Relaxed structures: amorphous Hf27Ta27Ti24La22 oxide

A learned potential made each cell by melting and quenching, and DFT then relaxed it at 0 K.

A cell of the glass, with its volume free (Hf9La7O67Ta9Ti8), relaxed in r2SCAN+rVV10:
100
Lattice="10.8755 0 0 0 10.8755 0 0 0 10.8755" pbc="T T T"
O 5.739 4.346 0.098
O 10.265 2.31 0.19
O 1.421 7.01 0.163
O 9.088 8.272 0.369
Ti 1.407 5.259 0.624
O 1.852 1.391 0.707
Hf 7.195 10.639 0.659
O 9.204 10.78 0.743
O 3.147 4.412 0.84
O 7.324 5.999 0.851
O 4.787 6.932 0.858
O 10.412 5.187 0.987
Ta 0.111 0.596 1.08
O 4.538 1.931 1.111
Ta 6.296 2.678 1.155
Ti 7.989 7.591 1.603
Ta 9.948 3.47 1.66
O 8.052 3.443 1.79
Ti 5.715 5.715 1.914
La 0.254 8.095 1.871
O 6.874 9.072 1.87
Hf 2.858 2.603 2.006
O 6.858 1.103 2.231
O 1.07 3.659 2.223
O 10.216 1.621 2.6
O 0.822 10.342 2.564
O 5.626 3.952 2.72
O 1.759 6.152 2.72
O 9.221 7.413 2.885
O 6.76 6.674 3.13
O 3.524 8.887 3.131
O 2.949 1.009 3.246
O 4.407 6.002 3.362
O 9.976 4.007 3.671
Ti 2.349 10.29 3.686
O 2.937 3.739 3.826
Ta 2.974 7.135 3.91
Ta 1.001 4.6 4.146
La 8.403 1.74 4.198
La 6.014 8.985 4.155
Ti 4.626 4.165 4.328
O 1.323 8.269 4.315
O 8.156 10.126 4.383
La 8.559 5.83 4.604
O 0.027 6.114 4.725
O 5.213 2.51 4.826
O 2.487 5.925 5.329
O 4.788 10.622 5.367
O 4.1 7.876 5.522
O 2.197 10.384 5.484
O 7.687 3.701 5.586
O 0.968 3.652 5.75
O 9.599 0.803 5.897
O 5.147 5.108 5.91
Ti 0.482 7.722 5.896
O 9.375 7.711 5.881
Ta 8.803 9.804 6.13
O 6.92 8.756 6.277
Ta 4.825 1.407 6.385
O 10.805 9.45 6.378
O 3.112 1.778 6.752
Hf 3.537 9.536 6.788
La 0.812 0.853 6.971
O 7.742 5.928 6.976
O 7.564 0.127 7.138
Ta 6.646 4.321 7.085
Hf 3.86 6.407 7.127
O 2.117 7.815 7.233
O 0.034 6.053 7.308
O 6.065 2.469 7.389
Hf 0.937 4.346 7.743
O 2.925 4.736 7.703
O 4.919 10.833 7.854
Hf 9.234 6.94 7.976
O 4.735 8.299 8.035
O 10.673 2.8 8.062
O 8.614 8.848 8.087
Hf 6.59 9.473 8.193
O 2.289 10.133 8.341
O 5.353 5.328 8.453
La 8.541 1.79 8.656
O 10.262 0.132 8.8
O 7.505 3.995 8.78
O 10.675 8.103 9.031
O 3.752 2.623 9.331
O 3.357 6.771 9.318
Hf 1.737 8.302 9.34
O 8.772 5.94 9.595
O 6.549 7.463 9.579
O 7.851 10.394 9.631
Hf 3.76 4.455 9.691
O 1.505 4.595 9.786
Ti 9.659 9.612 9.752
Ti 7.048 5.607 9.853
La 3.668 0.525 10.004
Ta 4.703 7.977 10.188
O 5.572 9.788 10.345
O 6.864 1.69 10.55
O 3.175 9.054 10.61
O 0.528 9.807 10.848

A cell of the glass, with its volume free (Hf9La7O67Ta9Ti8), relaxed in r2SCAN+rVV10:
100
Lattice="11.0887 0 0 0 11.0887 0 0 0 11.0887" pbc="T T T"
O 8.851 0.943 0.141
La 2.639 8.455 0.13
Hf 6.656 1.297 0.421
O 4.623 1.769 0.385
O 0.707 6.034 0.353
O 10.957 3.12 0.694
O 9.341 9.293 0.876
O 6.755 6.464 1.007
O 7.447 2.828 1.345
Ti 3.286 2.912 1.309
Hf 8.671 7.309 1.381
O 9.336 5.305 1.581
O 3.567 6.716 1.603
O 1.233 9.219 1.742
O 10.994 0.578 1.823
Hf 0.21 4.715 1.827
Ta 5.236 7.754 1.987
O 2.222 4.415 2.051
O 4.62 3.837 2.24
O 4.166 9.234 2.233
O 6.99 8.747 2.29
O 6.237 0.456 2.436
O 2.462 1.648 2.386
Ta 10.739 9.796 2.433
La 6.93 4.483 2.751
O 10.131 7.882 2.813
Ti 3.604 5.294 2.877
O 0.366 3.237 3.282
O 5.236 6.396 3.438
O 7.972 6.615 3.369
Ti 0.685 1.427 3.46
Ta 7.037 10.293 3.533
O 8.927 10.288 3.478
La 3.744 0.032 3.617
O 10.943 5.617 4.014
O 0.374 10.4 4.09
O 8.381 3.526 4.319
Ta 9.447 6.847 4.419
O 5.567 9.61 4.512
O 10.344 1.639 4.617
O 3.171 5.092 4.595
O 1.956 1.208 4.9
Hf 10.299 3.712 4.902
O 6.018 4.147 4.923
O 7.364 0.268 5.337
O 9.26 8.3 5.581
O 2.993 9.922 5.617
Hf 4.943 5.697 5.736
O 3.538 7.273 5.712
La 9.638 10.842 5.748
O 4.659 0.894 5.772
O 8.921 5.539 5.766
Ti 7.546 3.851 5.977
O 6.083 7.311 6.157
La 1.695 6.172 6.349
Hf 4.679 8.782 6.297
O 0.528 4.158 6.355
Ta 1.827 0.084 6.476
Ta 6.073 0.677 6.831
O 9.29 3.107 6.774
O 0.237 1.275 7.016
O 6.737 2.491 7.125
O 0.532 9.814 7.071
O 3.725 5.026 7.245
O 6.66 5.045 7.167
O 6.303 9.847 7.288
La 8.102 7.201 7.54
Ta 10.948 2.963 7.863
O 2.717 0.544 7.97
O 10.543 7.405 8.011
O 4.088 8.679 8.201
O 1.674 3.211 8.473
O 5.342 0.529 8.669
Hf 6.065 3.81 8.718
Ti 10.858 9.254 8.669
O 9.034 9.556 8.677
O 4.287 2.895 8.755
O 1.789 5.953 8.866
Ta 2.999 4.451 9.034
O 10.412 4.747 8.963
O 6.65 7.822 9.201
Hf 5.454 9.588 9.329
O 10.312 2.147 9.46
Hf 3.556 1.153 9.718
O 7.311 5.214 9.676
O 4.777 5.338 9.681
Ta 11.025 6.414 9.724
O 6.96 2.499 9.878
O 0.758 8.28 9.889
O 10.786 10.679 10.069
Ti 6.094 6.488 10.283
O 3.858 10.363 10.379
Ti 8.872 10.378 10.525
O 9.347 6.914 10.553
O 6.962 10.46 10.606
O 1.775 1.265 10.731
La 8.884 3.701 10.728
O 2.879 3.745 10.796
Ti 0.037 1.303 11.009
O 5.071 8.034 11.084

A cell of the glass, with its volume free (Hf9La7O67Ta9Ti8), relaxed in r2SCAN+rVV10:
100
Lattice="11.0077 0 0 0 11.0077 0 0 0 11.0077" pbc="T T T"
O 10.622 6.35 0.058
Hf 9.066 7.527 0.216
O 2.863 4.931 0.449
O 6.986 8.587 0.371
Ti 3.541 9.023 0.427
La 0.144 10.978 0.374
Hf 3.664 1.03 0.549
O 2.401 10.447 0.524
O 8.8 0.757 0.643
O 7.206 2.891 0.672
La 0.426 4.014 0.748
O 1.795 1.912 0.939
Ta 7.55 10.304 0.972
O 2.21 7.893 1.166
O 9.411 9.375 1.201
O 4.658 2.769 1.26
O 5.729 5.214 1.305
O 5.99 0.492 1.491
Ta 3.948 4.544 1.89
O 4.608 8.954 1.959
O 9.507 4.571 2.199
Ta 6.292 2.201 2.421
O 0.846 5.945 2.473
La 6.161 7.22 2.507
O 8.763 7.193 2.505
O 3.436 0.791 2.661
O 0.783 0.092 2.839
O 7.423 9.74 2.825
O 0.041 2.676 2.876
O 2.642 3.604 2.949
O 3.862 6.239 2.855
Ta 1.791 1.87 3.031
O 8.08 2.159 3.058
Ti 10.16 5.973 3.065
Hf 2.15 7.355 3.118
O 5.544 3.621 3.493
Hf 4.448 10.26 3.547
O 0.118 8.296 3.709
Hf 9.06 8.964 3.67
O 2.59 9.269 3.835
Ta 9.408 3.27 3.889
O 5.758 0.922 3.975
Ti 0.819 10.001 4.281
O 8.053 4.402 4.515
O 5.647 8.886 4.523
O 10.479 5.017 4.594
O 9.935 10.458 4.677
O 6.149 6.344 4.778
O 1.983 1.578 4.869
O 2.286 6.596 5.12
O 9.829 2.158 5.334
O 8.423 8.056 5.318
Hf 6.253 4.332 5.367
O 4.051 10.873 5.474
Ti 6.379 7.854 5.79
O 7.446 10.851 5.898
Ta 5.795 0.834 5.983
O 6.711 2.452 6.056
O 1.175 10.476 6.055
O 4.372 4.629 6.241
Ti 3.631 6.276 6.334
Hf 9.144 0.6 6.354
Ta 2.673 0.842 6.555
La 0.465 5.695 6.597
O 4.278 1.891 6.896
O 4.85 7.496 6.907
O 7.059 4.991 7.121
O 10.143 3.81 7.355
O 0.34 7.995 7.385
O 9.932 10.107 7.424
O 1.752 2.268 7.467
O 7.154 8.248 7.483
Hf 9.155 8.219 7.498
O 5.634 10.815 7.684
O 2.604 5.894 7.784
O 9.416 6.223 7.754
Ti 8.583 4.622 7.931
O 2.646 10.505 7.965
Ta 0.844 9.835 8.115
O 9.012 1.574 8.264
La 3.7 3.668 8.507
Hf 0.075 2.537 8.634
O 0.403 0.497 9.01
O 6.424 2.208 9.206
Ti 5.505 0.577 9.266
La 5.978 7.518 9.277
O 1.128 4.073 9.406
O 8.988 8.355 9.455
O 8.247 3.949 9.61
O 5.448 5.05 9.578
O 3.919 1.713 9.709
O 0.899 9.021 9.796
La 1.691 6.761 10.031
O 7.211 0.056 10.055
Ta 8.181 1.884 10.081
O 3.839 7.823 10.081
O 10.177 2.402 10.475
O 4.694 10.426 10.561
Ti 6.705 4.604 10.763
O 7.587 6.196 10.773

A cell of the glass, with its volume free (Hf9La8O66Ta8Ti8), relaxed in r2SCAN+rVV10:
99
Lattice="10.9162 0 0 0 10.9162 0 0 0 10.9162" pbc="T T T"
Hf 2.052 9.884 0.107
O 9.629 10.152 0.102
O 7.768 7.821 0.323
O 2.443 7.941 0.373
O 8.927 4.208 0.451
O 0.665 4.38 0.484
O 10.432 7.012 0.646
La 5.035 1.829 0.715
O 4.891 7.974 0.85
O 2.684 2.606 0.973
Hf 6.249 9.362 1.07
Ta 9.644 8.57 1.265
Hf 9.048 0.798 1.403
Ti 10.157 3.899 1.724
O 6.142 3.959 1.705
O 0.515 9.309 1.658
O 7.318 1.646 1.767
O 10.695 2.067 1.75
O 8.061 9.957 1.824
O 2.212 0.097 1.946
La 1.888 6.055 2
La 6.01 6.211 2.126
O 5.177 10.713 2.157
Hf 1.657 1.99 2.73
O 10.741 5.156 2.94
O 6.607 8.425 2.996
Ta 6.944 3.044 3.144
O 3.997 6.389 3.149
O 9.399 8.32 3.129
O 5.106 2.094 3.211
O 8.847 3.457 3.168
O 2.247 3.805 3.236
Ti 1.692 9.631 3.25
O 9.028 0.328 3.605
O 1.647 7.8 3.675
Ti 7.851 9.527 3.767
Ta 4.681 0.261 3.957
O 3.531 9.595 4.037
O 6.278 4.538 4.24
O 2.842 1.231 4.278
O 0.396 1.927 4.409
O 0.729 10.213 4.561
O 6.38 10.575 4.685
Ti 10.264 4.786 4.772
Hf 3.58 7.53 4.762
La 3.887 3.654 4.871
O 7.367 2.159 4.995
O 8.983 5.965 5.033
Hf 9.444 1.544 5.2
La 10.564 7.956 5.243
O 8.241 8.7 5.411
O 4.89 1.368 5.642
O 5.282 7.963 5.608
O 3.283 5.735 5.66
Ti 1.579 1.117 5.841
O 0.54 5.667 5.831
O 9.552 3.495 5.852
La 7.427 4.658 6.322
O 2.215 8.001 6.354
O 8.409 0.373 6.531
Ta 6.554 1.021 6.517
O 2.084 2.683 6.595
Hf 6.799 8.41 6.741
O 10.86 1.317 6.917
O 2.332 10.703 6.947
O 5.127 4.109 7.019
O 10.728 9.363 7.126
Hf 2.116 6.034 7.249
O 6.139 10.209 7.393
O 6.768 6.575 7.513
O 7.161 2.512 7.633
Ta 1.556 9.177 7.838
Ti 0.614 2.844 8.016
O 5.013 1.252 8.183
O 3.655 6.375 8.446
O 0.929 7.291 8.408
Ta 5.309 3.071 8.53
O 1.409 4.542 8.512
O 8.149 8.489 8.546
O 9.858 3.488 8.654
La 9.423 10.565 8.697
O 3.149 8.945 9.123
Hf 4.827 10.242 9.069
O 5.544 8.292 9.189
O 8.226 5.453 9.254
O 1.258 2.197 9.509
Ta 7.136 7.009 9.453
O 0.828 10.087 9.45
La 10.535 5.78 9.638
O 3.859 3.241 9.67
Ti 8.41 3.277 9.846
O 6.53 3.202 9.995
Ta 3.919 7.078 10.159
O 8.841 1.619 10.372
O 5.688 6.068 10.356
O 6.213 10.681 10.45
O 3.613 0.131 10.504
Ti 2.204 3.591 10.482
O 3.069 5.458 10.908

A cell of the glass, with its volume free (Hf9La7O67Ta9Ti8), relaxed in r2SCAN+rVV10:
100
Lattice="10.9322 0 0 0 10.9322 0 0 0 10.9322" pbc="T T T"
O 9.59 7.106 0.234
Ta 4.604 0.845 0.483
O 7.801 1.928 0.506
O 0.385 9.196 0.526
O 2.943 3.733 1.025
O 6.211 0.014 1.111
O 9.747 0.522 1.169
Ti 8.198 5.867 1.233
O 1.289 5.954 1.169
O 6.856 7.082 1.282
O 8.249 9.419 1.323
Ti 9.867 8.561 1.418
O 0.551 2.79 1.537
O 4.928 2.284 1.617
Hf 4.809 4.319 1.575
La 1.127 0.137 1.805
O 7.069 4.301 1.813
O 3.581 10.588 1.769
O 9.632 4.885 1.888
Hf 7.88 0.591 2.166
O 3.817 5.906 2.267
O 5.437 8.748 2.362
O 8.946 7.259 2.658
Ta 10.404 3.517 2.822
Ti 2.204 6.301 2.778
O 2.506 8.073 2.792
O 8.844 2.464 2.925
Ti 7.204 8.299 2.856
O 10.689 9.184 2.984
Ta 3.937 9.379 3.28
O 5.331 4.195 3.605
O 7.51 10.064 3.605
O 6.792 1.624 3.75
Ti 7.095 3.451 3.656
O 0.524 5.153 3.692
O 10.619 0.528 4.141
O 2.087 10.269 4.072
O 7.043 7.364 4.367
O 4.751 10.772 4.352
O 0.078 2.941 4.66
O 8.344 4.48 4.656
O 2.707 5.686 4.774
La 9.546 6.567 4.781
O 4.499 8.206 4.844
Ta 0.255 9.559 4.788
O 2.853 3.132 5.117
Ti 1.374 4.29 5.203
O 1.073 7.855 5.221
Hf 6.646 0.115 5.251
Hf 4.397 4.438 5.413
O 9.569 8.721 5.442
O 6.288 3.476 5.706
La 3.013 0.749 5.767
Ta 10.239 1.447 5.825
Hf 2.91 7.567 6.024
Ti 6.051 7.654 6.041
O 8.512 0.618 6.112
O 6.932 9.309 6.221
O 4.618 6.229 6.303
O 0.142 10.634 6.442
O 7.2 6.136 6.578
O 3.125 9.547 6.623
O 5.443 0.976 6.659
O 9.234 3.029 6.685
Ta 7.736 4.297 6.677
O 0.685 4.835 6.726
O 0.586 2.049 7.145
O 4.184 3.88 7.389
La 9.03 9.523 7.622
O 9.158 5.212 7.838
O 5.377 8.146 7.777
O 2.709 7.386 7.969
O 3.203 1.296 8.123
Hf 5.022 2.25 8.08
Hf 10.674 3.679 8.227
O 6.783 3.614 8.275
O 10.526 7.784 8.539
Hf 3.832 9.302 8.54
La 4.644 5.975 8.78
O 7.908 7.755 9.003
O 2.039 9.984 9.239
Ti 1.791 0.892 9.281
Ta 9.331 6.538 9.287
O 9.129 2.78 9.448
O 10.837 0.547 9.468
O 8.118 10.719 9.516
O 1.144 2.92 9.588
O 10.912 5.213 9.723
O 2.656 5.337 9.829
O 4.859 10.542 9.793
O 5.492 2.089 10.01
La 1.551 7.596 10.101
O 4.073 7.965 10.101
Ta 9.238 1.038 10.301
Hf 7.118 3.464 10.35
O 8.111 5.248 10.396
La 6.404 8.914 10.634
O 5.488 4.68 10.653
O 2.63 1.1 10.878
Ta 1.56 4.325 10.901

A cell of the glass, with its volume free (Hf9La7O67Ta9Ti8), relaxed in r2SCAN+rVV10:
100
Lattice="10.8716 0 0 0 10.8716 0 0 0 10.8716" pbc="T T T"
Ta 4.381 3.319 0.217
O 9.543 8.68 0.211
O 3.544 1.7 0.326
O 6.156 2.18 0.258
O 7.808 4.218 0.305
O 7.923 0.266 0.875
O 2.723 4.153 0.871
O 5.129 5.673 0.905
La 1.367 9.113 0.993
O 4.848 8.509 1.075
Hf 8.212 2.202 1.184
O 0.264 4.631 1.223
O 2.643 6.756 1.244
La 5.042 0.091 1.255
La 0.954 2.036 1.315
O 7.138 7.198 1.447
Ti 9.061 7.751 1.719
Ta 7.056 5.228 1.775
O 4.899 3.593 2.076
O 10.838 7.424 2.19
O 8.821 5.799 2.308
O 2.945 10.344 2.254
O 9.783 2.161 2.422
Hf 3.658 5.388 2.538
O 0.111 10.517 2.47
O 7.462 3.391 2.77
Hf 5.826 7.953 2.85
Hf 10.762 5.533 2.933
O 8.612 8.937 2.937
O 5.907 9.873 3.199
O 6.082 5.447 3.416
O 8.084 0.649 3.528
O 1.803 4.997 3.533
O 1.907 2.088 3.584
O 4.181 7.108 3.558
Ti 9.623 10.425 3.581
O 5.029 1.508 3.695
Hf 5.783 3.332 4.041
O 10.071 3.993 4.114
Ti 9.053 2.323 4.257
O 3.965 4.36 4.359
La 2.761 10.748 4.448
O 6.919 7.665 4.614
Hf 6.288 0.299 4.71
O 10.22 0.959 4.786
Ta 2.256 3.439 4.778
O 10.336 6.453 4.802
O 1.545 8.702 4.942
O 7.183 2.239 5.18
O 9.732 9.23 5.323
O 8.165 5.043 5.558
O 4.724 10.326 5.638
La 5.057 6.257 5.899
Ta 0.24 7.904 5.908
O 3.283 2.359 6.003
O 0.892 3.649 6.017
Ta 10.199 4.783 6.013
Ta 7.877 8.412 6.01
O 9.244 2.886 6.183
O 5.633 3.837 6.158
O 7.483 10.234 6.165
Ti 7.519 3.859 6.719
O 0.811 6.094 6.752
La 9.684 0.629 7.12
O 9.187 7.493 7.121
O 3.602 7.665 7.069
O 3.388 4.979 7.22
O 6.459 7.906 7.166
Ta 4.061 3.234 7.601
O 5.326 1.565 7.748
O 6.767 5.399 7.673
O 0.756 8.338 7.715
O 9.504 4.723 7.759
O 2.612 10.773 7.847
La 4.617 9.714 7.915
Hf 2.242 6.767 8.12
O 0.366 1.653 8.207
O 7.763 3.203 8.646
O 7.961 0.812 8.71
O 2.776 2.663 8.815
Ti 7.073 6.778 8.753
O 9.87 9.914 8.904
Ti 1.799 1.02 8.959
Hf 9.961 7.915 9.079
Ti 6.402 1.707 9.186
O 7.815 8.43 9.214
O 5.136 3.576 9.299
O 5.499 7.018 9.525
Ta 9.191 4.157 9.605
O 0.32 4.38 9.595
O 3.001 5.733 9.729
O 8.732 6.125 9.712
O 3.088 8.4 9.707
O 5.973 10.717 9.81
O 0.705 6.987 9.97
Hf 8.148 10.194 10.023
O 1.277 0.325 10.618
O 9.602 2.537 10.636
Ti 1.325 5.327 10.728
Ta 4.063 7.191 10.774
